Relaxed structures from a DFT study of the aqueous equilibrium [GaCl5]²⁻ + Cl⁻ ⇌ [GaCl6]³⁻

They can include metastable forms and fragments. Learned potentials proposed many of the starting structures.

A dissolved species (6 Cl and 1 Ga atoms, charge -3, singlet), relaxed in B3LYP-D4 in a continuum of water:
7
pbc="F F F"
Ga 0 0 0.001
Cl 0.415 -1.638 1.772
Cl -0.415 1.638 -1.773
Cl -1.844 -1.369 -0.827
Cl -1.548 1.2 1.465
Cl 1.844 1.369 0.827
Cl 1.549 -1.2 -1.466

A dissolved species with 12 outer waters (6 Cl, 1 Ga, 24 H and 12 O atoms, charge -3, singlet), relaxed in B3LYP-D4 in a continuum of water:
43
pbc="F F F"
Ga -0.233 1.09 -0.661
Cl 0.118 -0.035 1.477
Cl -0.629 2.252 -2.717
Cl -2.506 0.198 -0.639
Cl -0.917 3.065 0.6
Cl 2.055 1.937 -0.646
Cl 0.476 -0.874 -1.895
O -3.805 2.328 -2.622
H -2.868 2.477 -2.868
H -3.717 1.55 -2.034
O -3.803 4.04 -0.409
H -3.895 3.513 -1.235
H -2.916 3.783 -0.081
O -3.77 0.654 2.27
H -3.326 0.485 1.414
H -3.103 1.157 2.79
O 2.62 -4.63 -2.152
H 3.144 -5.248 -1.62
H 3.005 -3.738 -1.963
O 1.121 -3.094 1.539
H 0.751 -2.187 1.52
H 0.801 -3.491 0.693
O 0.205 -3.969 -0.931
H 0.104 -3.049 -1.246
H 1.026 -4.284 -1.38
O 4.383 0.456 -2.359
H 4.174 -0.473 -2.118
H 3.662 0.958 -1.931
O 3.741 -2.256 1.129
H 3.663 -1.314 1.411
H 2.845 -2.629 1.315
O 3.415 -2.064 -1.56
H 2.519 -1.667 -1.613
H 3.591 -2.126 -0.582
O 3.248 0.395 1.884
H 3.209 0.929 1.065
H 2.294 0.228 2.036
O -5.459 2.763 1.469
H -4.9 3.225 0.804
H -4.902 2.009 1.768
O -1.805 2.188 3.535
H -2.196 3.008 3.875
H -1.42 2.44 2.667
